Relaxed point defects in Tb6LiMg22 (R3m)

Each is one defect in a periodic cell, named by the atoms that it adds and removes. Nearby atoms may have rearranged, and its site needn't be the most stable one. Unless it was free, the lattice is the bulk crystal's, which may come from another functional.

One interstitial H atom (HLiMg22Tb6), relaxed in r2SCAN with the lattice free:
30
Lattice="5.0137 8.684 0 5.0137 -8.684 0 0 5.7893 -8.219" pbc="T T T"
Mg 5.013 2.897 -7.067
Mg 3.386 7.747 -6.831
Mg 6.64 7.747 -6.831
Mg 5.013 10.566 -6.831
Tb 5.013 -0.733 -6.637
Tb 1.869 4.713 -6.637
Tb 8.157 4.713 -6.637
H 5.013 -2.892 -6.037
Mg 2.613 1.512 -5.113
Mg 7.413 1.512 -5.113
Mg 5.013 5.668 -5.113
Mg 5.013 8.687 -4.179
Mg 5.013 -5.757 -4.114
Li 5.013 -2.892 -4.072
Mg 2.531 -1.459 -4.114
Mg 7.494 -1.459 -4.114
Mg 5.013 2.897 -4.072
Mg 5.013 0.092 -3.148
Mg 2.583 4.3 -3.148
Mg 7.442 4.3 -3.148
Tb 1.966 1.139 -1.622
Tb 8.059 1.139 -1.622
Tb 5.013 6.415 -1.622
Mg 5.013 -4.768 -1.395
Mg 3.388 -1.954 -1.395
Mg 6.638 -1.954 -1.395
Mg 5.013 2.897 -1.14
Mg 5.013 0.005 -0.019
Mg 2.508 4.344 -0.019
Mg 7.518 4.344 -0.019
